Relaxed structures: YCoBN

One point defect at a time was put into YCoBN: Y vacancy; Co-on-Y antisite; Y interstitial. The perfect cell has 32 atoms. Its lattice was held, and the atoms relaxed.

YCoBN (P4/nmm), relaxed in PBEsol:
{"group": "P4/nmm", "origin": 2, "cell": {"a": 3.446, "c": 7.407}, "sites": [["B", "2c", 0.25, 0.25, 0.8507], ["Co", "2a", 0.25, 0.75, 0], ["N", "2c", 0.25, 0.25, 0.6471], ["Y", "2c", 0.25, 0.25, 0.3323]]}

A neutral Y vacancy in YCoBN (P4/nmm), 32-atom cell, relaxed in r2SCAN:
{"group": "I4mm", "cell": {"a": 6.929, "c": 14.92}, "sites": [["B", "2a", 0, 0, 0.4303], ["B", "2a", 0, 0, 0.9236], ["B", "4b", 0, 0.5, 0.4239], ["B", "8c", 0.2488, 0.2488, 0.0779], ["Co", "8d", 0, 0.2495, 0.9997], ["Co", "8d", 0, 0.2526, 0.5008], ["N", "2a", 0, 0, 0.3326], ["N", "2a", 0, 0, 0.824], ["N", "4b", 0, 0.5, 0.3233], ["N", "8c", 0.2416, 0.2416, 0.6745], ["Y", "2a", 0, 0, 0.6663], ["Y", "4b", 0, 0.5, 0.1651], ["Y", "8c", 0.2457, 0.2457, 0.3302]]}

A neutral Y vacancy in YCoBN (P4/nmm), 32-atom cell, relaxed in PBEsol:
{"group": "I4mm", "cell": {"a": 6.891, "c": 14.815}, "sites": [["B", "2a", 0, 0, 0.4299], ["B", "2a", 0, 0, 0.9229], ["B", "4b", 0, 0.5, 0.4235], ["B", "8c", 0.2484, 0.2484, 0.078], ["Co", "8d", 0, 0.2491, 0.9994], ["Co", "8d", 0, 0.2527, 0.5009], ["N", "2a", 0, 0, 0.3316], ["N", "2a", 0, 0, 0.823], ["N", "4b", 0, 0.5, 0.3228], ["N", "8c", 0.2421, 0.2421, 0.6752], ["Y", "2a", 0, 0, 0.6663], ["Y", "4b", 0, 0.5, 0.1654], ["Y", "8c", 0.246, 0.246, 0.3306]]}

A neutral Co-on-Y antisite in YCoBN (P4/nmm), 32-atom cell, spin-polarized, relaxed in r2SCAN:
{"group": "I4mm", "cell": {"a": 6.929, "c": 14.92}, "sites": [["B", "2a", 0, 0, 0.4305], ["B", "2a", 0, 0, 0.9222], ["B", "4b", 0, 0.5, 0.4249], ["B", "8c", 0.2498, 0.2498, 0.5777], ["Co", "2a", 0, 0, 0.1359], ["Co", "8d", 0, 0.2468, 0.0011], ["Co", "8d", 0, 0.253, 0.5018], ["N", "2a", 0, 0, 0.3309], ["N", "2a", 0, 0, 0.8227], ["N", "4b", 0, 0.5, 0.324], ["N", "8c", 0.2482, 0.2482, 0.6762], ["Y", "2a", 0, 0, 0.6667], ["Y", "4b", 0, 0.5, 0.1673], ["Y", "8c", 0.2464, 0.2464, 0.3328]]}

A neutral Co-on-Y antisite in YCoBN (P4/nmm), 32-atom cell, spin-polarized, relaxed in PBEsol (doubtful: this method may have relaxed the cell to another structure than the given one):
{"group": "I4mm", "cell": {"a": 6.891, "c": 14.815}, "sites": [["B", "2a", 0, 0, 0.4236], ["B", "2a", 0, 0, 0.9238], ["B", "4b", 0, 0.5, 0.4244], ["B", "8c", 0.2492, 0.2492, 0.0759], ["Co", "2a", 0, 0, 0.1826], ["Co", "8d", 0, 0.2491, 0.0003], ["Co", "8d", 0, 0.2498, 0.4997], ["N", "2a", 0, 0, 0.3226], ["N", "2a", 0, 0, 0.8226], ["N", "4b", 0, 0.5, 0.3229], ["N", "8c", 0.2494, 0.2494, 0.1755], ["Y", "2a", 0, 0, 0.666], ["Y", "4b", 0, 0.5, 0.1655], ["Y", "8c", 0.2482, 0.2482, 0.3318]]}

A neutral Y interstitial in YCoBN (P4/nmm), 32-atom cell, relaxed in r2SCAN:
{"group": "I-4m2", "cell": {"a": 6.929, "c": 14.92}, "sites": [["B", "8i", 0, 0.2475, 0.4274], ["B", "8i", 0, 0.2591, 0.93], ["Co", "2a", 0, 0, 0], ["Co", "2b", 0, 0, 0.5], ["Co", "4f", 0, 0.5, 0.002], ["Co", "8g", 0.2453, 0.2453, 0.5], ["N", "8i", 0, 0.237, 0.3257], ["N", "8i", 0, 0.2579, 0.8267], ["Y", "2c", 0, 0.5, 0.25], ["Y", "8i", 0, 0.213, 0.1415], ["Y", "8i", 0, 0.2502, 0.6666]]}

A neutral Y interstitial in YCoBN (P4/nmm), 32-atom cell, relaxed in PBEsol:
{"group": "I-4m2", "cell": {"a": 6.891, "c": 14.815}, "sites": [["B", "8i", 0, 0.2472, 0.4262], ["B", "8i", 0, 0.2595, 0.9299], ["Co", "2a", 0, 0, 0], ["Co", "2b", 0, 0, 0.5], ["Co", "4f", 0, 0.5, 0.003], ["Co", "8g", 0.2453, 0.2453, 0.5], ["N", "8i", 0, 0.2346, 0.3243], ["N", "8i", 0, 0.2579, 0.8266], ["Y", "2c", 0, 0.5, 0.25], ["Y", "8i", 0, 0.2129, 0.143], ["Y", "8i", 0, 0.2505, 0.6667]]}
